Relaxed structures: Fm-3m Au(100) on Fm-3m LaTe(100)

5 cells of Au(100) on 2 of LaTe(100), with [031] along [001]; the film is strained by −0.5% and −0.5% in the plane and +0.8% along its normal. The learned potential PET-MAD placed the film on the substrate, for up to three pairs of terminations. DFT then relaxed up to 6 Å on each side of the interface, with the rest of the substrate held and the rest of the film rigid, and the same atoms of each slab alone.

The interface (Au30La8Te8), relaxed in r2SCAN+rVV10:
46
Lattice="4.5725 4.5725 0 -4.5725 4.5725 0 0 0 38.4" pbc="T T F"
Te -4.557 4.565 7.517
Te 0.015 4.565 7.517
La -2.271 2.28 7.929
La -2.271 6.853 7.929
La -4.565 4.566 10.849
La 0.008 4.566 10.849
Te -2.278 2.281 11.004
Te -2.278 6.853 11.004
La -2.288 2.292 14.147
La -2.267 6.866 14.147
Te 0.013 0.018 14.284
Te 0.005 4.568 14.286
Te 2.191 6.798 17.296
Te -2.162 6.945 17.294
La 0.11 0.155 17.985
La -0.081 4.444 18.01
Au -2.678 3.316 20.344
Au 0.077 2.32 20.352
Au -1.716 5.94 20.373
Au 3.668 4.099 20.613
Au 1.079 5.133 20.595
Au 1.873 3.204 22.612
Au -0.843 4.156 22.552
Au -3.551 5.077 22.553
Au 2.87 6.034 22.612
Au 0.094 6.901 22.573
Au -2.659 3.251 24.64
Au 3.751 4.158 24.634
Au 1.002 5.078 24.638
Au -1.733 5.987 24.64
Au 0.09 2.332 24.661
Au 1.919 3.246 26.713
Au -0.825 4.16 26.713
Au -3.568 5.075 26.713
Au 2.833 5.989 26.713
Au 0.09 6.904 26.713
Au 0.083 2.32 28.801
Au -2.661 3.235 28.801
Au 3.741 4.149 28.801
Au 0.997 5.064 28.801
Au -1.746 5.978 28.801
Au 1.914 3.235 30.861
Au -0.83 4.149 30.861
Au -3.573 5.064 30.861
Au 2.828 5.978 30.861
Au 0.085 6.893 30.861

The strained slab of Fm-3m Au(100) alone (Au30), relaxed in r2SCAN+rVV10:
30
Lattice="4.5725 4.5725 0 -4.5725 4.5725 0 0 0 24" pbc="T T F"
Au 0.112 2.337 6.883
Au -2.631 3.251 6.883
Au 3.771 4.165 6.883
Au 1.027 5.081 6.883
Au -1.716 5.994 6.883
Au 1.937 3.253 8.912
Au -0.806 4.168 8.914
Au -3.55 5.082 8.913
Au 2.852 5.997 8.914
Au 0.108 6.912 8.914
Au 0.101 2.343 10.976
Au -2.642 3.258 10.976
Au 3.759 4.173 10.976
Au 1.015 5.087 10.976
Au -1.728 6.002 10.976
Au 1.925 3.26 13.039
Au -0.819 4.175 13.039
Au -3.562 5.089 13.039
Au 2.839 6.004 13.039
Au 0.096 6.918 13.039
Au 0.089 2.335 15.126
Au -2.655 3.249 15.126
Au 3.747 4.164 15.126
Au 1.003 5.078 15.126
Au -1.74 5.992 15.126
Au 1.92 3.249 17.186
Au -0.824 4.164 17.186
Au -3.567 5.078 17.186
Au 2.834 5.993 17.186
Au 0.091 6.907 17.186
